Relaxed surfaces of Ga3CuIr (P3m1)

Miller indices refer to the conventional cell with roughly a = 4.2 Å, c = 5.0 Å. A slab's termination, or an adsorbate's site, needn't be the most stable one. Unless it was free, the lattice is the bulk crystal's, which may come from another functional.

A (10-10) slab (4 Cu, 12 Ga and 4 Ir atoms), relaxed in r2SCAN with the first 7 atoms held:
20
Lattice="4.2283 0 0 0 5.0182 0 0 0 27.7468" pbc="T T F"
Ga 2.114 1.952 12.042
Ir 2.114 4.466 12.042
Ga 0 4.853 13.263
Cu 2.114 0.853 14.484
Ga 2.114 3.286 14.484
Ga 0 1.952 15.704
Ir 0 4.466 15.704
Ga 2.114 3.41 7.323
Cu 2.114 0.912 7.36
Ga 0 1.977 8.047
Ir 0 4.497 8.356
Ga 2.114 4.91 9.646
Ga 0 3.274 10.707
Cu 0 0.858 10.827
Ga 2.114 4.854 16.979
Cu 0 0.841 18.127
Ga 0 3.274 18.106
Ga 2.114 1.951 19.421
Ir 2.114 4.463 19.428
Ga 0 4.591 20.586

A (01-11) slab (5 Cu, 15 Ga and 5 Ir atoms), relaxed in r2SCAN with the first 9 atoms held:
25
Lattice="4.2283 0 0 -2.1142 6.2122 0 0 0 27.9248" pbc="T T F"
Cu 0 3.567 11.552
Ga 2.114 5.174 11.891
Ga 0 1.479 13.076
Ir 2.114 3.151 13.367
Ga 0 4.184 14.125
Cu 2.114 5.726 14.51
Ga 2.114 1.121 14.849
Ga 2.114 3.638 16.034
Ir 0 5.31 16.325
Ga 2.114 3.734 7.469
Ir 0 5.087 7.722
Ga 0 0.179 7.933
Cu 2.114 1.441 8.536
Ga 0 2.947 8.896
Ga 0 5.578 10.16
Ir 0 1.008 10.432
Ga 2.114 2.055 11.146
Ga 0 0.114 17.13
Cu 2.114 1.672 17.469
Ga 0 3.234 17.755
Ga 0 5.882 19.02
Ir 0 1.247 19.326
Ga 2.114 2.327 20.193
Cu 0 3.741 20.241
Ga 2.114 5.192 20.485

A (11-20) slab (6 Cu, 18 Ga and 6 Ir atoms), relaxed in r2SCAN:
30
Lattice="5.0182 0 0 0 7.3237 0 0 0 24.8908" pbc="T T F"
Ga 1.921 2.446 7.076
Ga 3.297 4.752 7.123
Ga 4.796 7.317 7.051
Cu 0.8 4.877 7.215
Ir 4.446 2.431 7.263
Ga 3.305 1.234 9.241
Ga 1.966 6.13 9.168
Cu 0.866 1.203 9.324
Ga 4.881 3.677 9.298
Ir 4.474 6.132 9.31
Ga 4.869 0.021 11.391
Ga 1.973 2.44 11.371
Ir 4.48 2.457 11.407
Cu 0.87 4.894 11.391
Ga 3.289 4.919 11.368
Cu 0.87 1.232 13.5
Ga 3.289 1.257 13.523
Ga 4.869 3.682 13.499
Ga 1.973 6.102 13.52
Ir 4.48 6.119 13.484
Ga 4.881 0.015 15.593
Ir 4.474 2.47 15.58
Cu 0.866 4.865 15.567
Ga 1.966 2.468 15.723
Ga 3.305 4.896 15.65
Ir 4.446 6.093 17.627
Cu 0.8 1.215 17.676
Ga 3.297 1.09 17.768
Ga 4.796 3.655 17.84
Ga 1.921 6.107 17.815

A (02-21) slab (6 Cu, 18 Ga and 6 Ir atoms), relaxed in r2SCAN with the first 13 atoms held:
30
Lattice="4.2283 0 0 -2.1142 10.6835 0 0 0 24.6764" pbc="T T F"
Ga 2.114 8.64 10.484
Ga 2.114 1.1 10.636
Ga 0 4.761 10.6
Ir 2.114 6.287 11.342
Cu 0 2.475 11.434
Ga 2.114 3.926 12.204
Ga 0 0.047 12.32
Ga 0 7.07 12.356
Ir 2.114 1.573 13.062
Cu 2.114 8.445 13.154
Ga 0 9.895 13.924
Ga 2.114 6.016 14.04
Ga 0 2.355 14.076
Ga 2.114 3.742 7.546
Cu 2.114 1.251 8.169
Ir 0 4.925 8.15
Ga 0 2.455 8.378
Ga 2.114 6.137 8.747
Ga 0 9.555 8.996
Ir 0 0.285 9.595
Cu 0 7.199 9.652
Cu 2.114 3.733 14.827
Ir 0 7.519 14.821
Ga 2.114 1.334 15.719
Ga 0 5.187 15.677
Ga 2.114 8.299 15.933
Cu 0 9.649 16.42
Ir 0 2.837 16.505
Ga 0 0.314 17.027
Ga 2.114 3.346 17.592
